Relaxed crystal structures

K2In2Te3 (Fmm2), relaxed in r2SCAN+rVV10:
{"group": "Fmm2", "cell": {"a": 6.749, "b": 11.996, "c": 12.163}, "sites": [["K", "8b", 0.25, 0.25, 0.25], ["In", "8d", 0.2116, 0, 0.988], ["Te", "4a", 0, 0, 0.2004], ["Te", "8c", 0, 0.3251, 0.0004]]}

LiInSiTe4 (P2221), relaxed in r2SCAN+rVV10:
{"group": "P222_1", "cell": {"a": 6.471, "b": 11.137, "c": 6.396}, "sites": [["Li", "2c", 0, 0.1455, 0.25], ["In", "2d", 0.5, 0.8602, 0.25], ["Si", "2c", 0, 0.6103, 0.25], ["Te", "2a", 0.2418, 0, 0], ["Te", "2b", 0.2377, 0.5, 0], ["Te", "4e", 0.2473, 0.2868, 0.5043]]}

Li4MgIn2GeTe4Se4 (P-42m), relaxed in r2SCAN+rVV10:
{"group": "P-42m", "cell": {"a": 6.032, "c": 12.265}, "sites": [["Ge", "1a", 0, 0, 0], ["Mg", "1d", 0.5, 0.5, 0], ["In", "1c", 0, 0, 0.5], ["In", "1b", 0.5, 0.5, 0.5], ["Li", "4m", 0, 0.5, 0.2203], ["Se", "4n", 0.2315, 0.2315, 0.1102], ["Te", "4n", 0.2516, 0.2516, 0.6441]]}

Li4MgIn2SiTe4Se4 (P-42m), relaxed in r2SCAN+rVV10:
{"group": "P-42m", "cell": {"a": 6, "c": 12.251}, "sites": [["Si", "1a", 0, 0, 0], ["Mg", "1d", 0.5, 0.5, 0], ["In", "1c", 0, 0, 0.5], ["In", "1b", 0.5, 0.5, 0.5], ["Li", "4m", 0, 0.5, 0.2183], ["Se", "4n", 0.2245, 0.2245, 0.1061], ["Te", "4n", 0.2517, 0.2517, 0.6449]]}

K5In2SbTe4S4 (P-42m), relaxed in r2SCAN+rVV10:
{"group": "P-42m", "cell": {"a": 8.197, "c": 7.513}, "sites": [["Sb", "1a", 0, 0, 0], ["K", "1c", 0, 0, 0.5], ["K", "2e", 0.5, 0, 0], ["K", "2f", 0.5, 0, 0.5], ["In", "1d", 0.5, 0.5, 0], ["In", "1b", 0.5, 0.5, 0.5], ["S", "4n", 0.1674, 0.1674, 0.1806], ["Te", "4n", 0.3189, 0.3189, 0.7456]]}

K4NaIn2SbTe4S4 (P-42m), relaxed in r2SCAN+rVV10:
{"group": "P-42m", "cell": {"a": 8.229, "c": 7.259}, "sites": [["Sb", "1a", 0, 0, 0], ["Na", "1c", 0, 0, 0.5], ["K", "2e", 0.5, 0, 0], ["K", "2f", 0.5, 0, 0.5], ["In", "1d", 0.5, 0.5, 0], ["In", "1b", 0.5, 0.5, 0.5], ["S", "4n", 0.1612, 0.1612, 0.1994], ["Te", "4n", 0.3165, 0.3165, 0.7468]]}

Li3In3GeTe4Se4 (P-4), relaxed in r2SCAN+rVV10:
{"group": "P-4", "cell": {"a": 6.316, "c": 11.171}, "sites": [["Ge", "1a", 0, 0, 0], ["In", "2g", 0, 0.5, 0.2263], ["Li", "2g", 0, 0.5, 0.8095], ["In", "1d", 0.5, 0.5, 0.5], ["Li", "1b", 0, 0, 0.5], ["Se", "4h", 0.229, 0.2473, 0.0928], ["Te", "4h", 0.2627, 0.7691, 0.3549]]}

Li4MgIn2GeTe4S4 (P-42m), relaxed in r2SCAN:
{"group": "P-42m", "cell": {"a": 5.937, "c": 11.987}, "sites": [["Ge", "1a", 0, 0, 0], ["Mg", "1d", 0.5, 0.5, 0], ["In", "1c", 0, 0, 0.5], ["In", "1b", 0.5, 0.5, 0.5], ["Li", "4m", 0, 0.5, 0.2056], ["S", "4n", 0.2281, 0.2281, 0.1006], ["Te", "4n", 0.2516, 0.2516, 0.65]]}

Li4MgIn2GeTe2S6 (P2), relaxed in r2SCAN+rVV10:
{"group": "P2", "cell": {"a": 5.691, "b": 5.684, "c": 11.629, "beta": 90.62}, "sites": [["Ge", "1a", 0, 0, 0], ["Mg", "1c", 0.5, 0.4861, 0], ["In", "1b", 0, 0.9897, 0.5], ["In", "1d", 0.5, 0.5197, 0.5], ["Li", "2e", 0.0369, 0.5286, 0.2254], ["Li", "2e", 0.4731, 0.9616, 0.2255], ["S", "2e", 0.2335, 0.2232, 0.1115], ["S", "2e", 0.7736, 0.7633, 0.1077], ["Te", "2e", 0.2544, 0.2573, 0.6548], ["S", "2e", 0.7511, 0.7543, 0.631]]}

Li4CaIn2GeTe4S4 (P-42m), relaxed in r2SCAN:
{"group": "P-42m", "cell": {"a": 6.143, "c": 11.603}, "sites": [["Ge", "1a", 0, 0, 0], ["Ca", "1d", 0.5, 0.5, 0], ["In", "1c", 0, 0, 0.5], ["In", "1b", 0.5, 0.5, 0.5], ["Li", "4m", 0, 0.5, 0.2061], ["S", "4n", 0.2147, 0.2147, 0.1067], ["Te", "4n", 0.2527, 0.2527, 0.6505]]}

Li4CdIn2GeTe2S6 (P2), relaxed in r2SCAN:
{"group": "P2", "cell": {"a": 5.753, "b": 5.745, "c": 11.708, "beta": 90.65}, "sites": [["Ge", "1a", 0, 0, 0], ["Cd", "1c", 0.5, 0.4863, 0], ["In", "1b", 0, 0.9907, 0.5], ["In", "1d", 0.5, 0.5221, 0.5], ["Li", "2e", 0.0363, 0.529, 0.2272], ["Li", "2e", 0.4733, 0.9635, 0.2272], ["S", "2e", 0.2266, 0.2184, 0.1142], ["S", "2e", 0.779, 0.7706, 0.1106], ["Te", "2e", 0.2551, 0.2588, 0.6529], ["S", "2e", 0.7514, 0.7556, 0.6295]]}

Li5In2SbTe2S6 (P2), relaxed in r2SCAN+rVV10:
{"group": "P2", "cell": {"a": 5.812, "b": 5.813, "c": 11.46, "beta": 90.43}, "sites": [["Sb", "1a", 0, 0, 0], ["Li", "1c", 0.5, 0.4866, 0], ["In", "1b", 0, 0.9867, 0.5], ["In", "1d", 0.5, 0.5175, 0.5], ["Li", "2e", 0.0412, 0.5235, 0.2278], ["Li", "2e", 0.476, 0.9569, 0.228], ["S", "2e", 0.2473, 0.2264, 0.1164], ["S", "2e", 0.7712, 0.7511, 0.1138], ["Te", "2e", 0.2539, 0.2546, 0.6544], ["S", "2e", 0.7503, 0.7511, 0.6298]]}

Na5In2SbTe4S4 (P2), relaxed in r2SCAN:
{"group": "P2", "cell": {"a": 7.122, "b": 9.055, "c": 7.416, "beta": 97.74}, "sites": [["Na", "1a", 0, 0, 0], ["Na", "1a", 0, 0.4324, 0], ["Na", "1b", 0, 0.4287, 0.5], ["Na", "1c", 0.5, 0.7492, 0], ["Na", "1d", 0.5, 0.3203, 0.5], ["In", "1b", 0, 0.8629, 0.5], ["In", "1d", 0.5, 0.8321, 0.5], ["Sb", "1c", 0.5, 0.3429, 0], ["Te", "2e", 0.2034, 0.6868, 0.2813], ["Te", "2e", 0.2901, 0.0147, 0.7059], ["S", "2e", 0.2785, 0.2255, 0.164], ["S", "2e", 0.3145, 0.493, 0.7845]]}

Li5In2SbTe2Se2S4 (P2), relaxed in r2SCAN+rVV10:
{"group": "P2", "cell": {"a": 5.912, "b": 5.912, "c": 11.528, "beta": 90.38}, "sites": [["Sb", "1a", 0, 0, 0], ["Li", "1c", 0.5, 0.4896, 0], ["In", "1b", 0, 0.9938, 0.5], ["In", "1d", 0.5, 0.5131, 0.5], ["Li", "2e", 0.0262, 0.5144, 0.2198], ["Li", "2e", 0.4861, 0.9729, 0.2198], ["S", "2e", 0.2421, 0.229, 0.1131], ["S", "2e", 0.7697, 0.7569, 0.1111], ["Te", "2e", 0.2539, 0.2553, 0.653], ["Se", "2e", 0.7503, 0.7518, 0.6378]]}
